Relaxed point defects in Te2Na3Fe3O12 (Ia-3d)

Each is one defect in a periodic cell, named by the atoms that it adds and removes. Nearby atoms may have rearranged, and its site needn't be the most stable one. Unless it was free, the lattice is the bulk crystal's, which may come from another functional.

One O vacancy (Fe12Na12O47Te8), relaxed in r2SCAN+rVV10:
79
Lattice="6.2402 6.2379 6.2379 6.2402 -6.2379 -6.2379 -6.2402 6.2432 -6.2432" pbc="T T T"
O -0.406 0.607 -10.701
Na 1.562 -0.02 -9.355
Te 3.118 3.111 -9.359
O 1.319 2.537 -8.97
O 3.518 -1.288 -8.688
Fe -0.006 3.12 -7.8
O 3.704 2.737 -7.564
O 1.793 0.397 -6.808
O 5.677 -1.788 -6.615
O -0.584 1.807 -6.609
O 0.562 4.466 -6.639
Na 3.101 4.684 -6.262
Na 3.154 -1.463 -6.183
Te -0.001 0.004 -6.246
Te 6.242 0.012 -6.229
Fe 3.114 1.581 -6.237
Fe -3.115 4.649 -6.161
Te -6.229 6.236 -6.241
O 5.668 4.45 -5.842
O 4.442 0.41 -5.668
O 1.78 6.673 -5.708
O -4.446 5.847 -5.639
O 3.632 -3.411 -4.975
O 2.505 2.757 -4.928
O -2.623 3.5 -4.781
Na 6.26 -3.109 -4.682
Na -0.032 3.145 -4.666
Fe 6.24 3.13 -4.651
O 6.59 -0.579 -4.432
O 0.374 0.55 -4.444
O -0.38 5.686 -4.445
O 2.758 -1.285 -3.661
O 3.491 4.935 -3.715
O -2.742 7.556 -3.694
O 4.873 2.549 -3.523
O 1.312 8.844 -3.489
O 7.483 3.665 -3.399
Te 3.115 -3.09 -3.114
Fe 1.547 0.017 -3.106
Na 4.671 0.039 -3.116
Fe 7.784 -0.033 -3.111
Te 3.092 3.143 -3.137
Fe -1.567 6.233 -3.094
Fe 4.675 6.25 -3.137
Na 1.549 6.253 -3.116
Te 9.338 3.067 -2.964
O 4.929 -2.568 -2.769
O -1.248 2.517 -2.723
O 1.319 3.741 -2.743
O 3.479 7.576 -2.62
O 8.969 -1.349 -2.525
O 2.711 1.352 -2.546
O 6.61 0.62 -1.791
O 5.846 5.688 -1.806
O -0.364 6.823 -1.791
Fe 0.028 3.12 -1.552
Na 6.043 3.153 -1.566
Na -0.006 9.356 -1.547
O 3.676 3.519 -1.336
O 2.595 9.732 -1.296
O 4.421 -0.399 -0.553
O 10.691 0.371 -0.604
O 1.805 5.872 -0.551
O 0.594 1.785 -0.375
Te 6.215 0.015 -0.002
Na 3.102 1.551 0.003
Fe 3.111 4.678 0.009
Fe 9.422 1.519 0.065
Na 3.104 7.801 0.078
O 6.833 4.427 0.333
O 5.635 1.811 0.387
O 0.581 8.042 0.404
O 4.451 5.842 0.57
O 2.54 3.494 1.327
Fe 6.236 3.136 1.552
O 2.725 7.491 2.556
O 4.913 3.691 2.735
Na 4.674 6.22 3.119
O 6.633 5.639 4.453
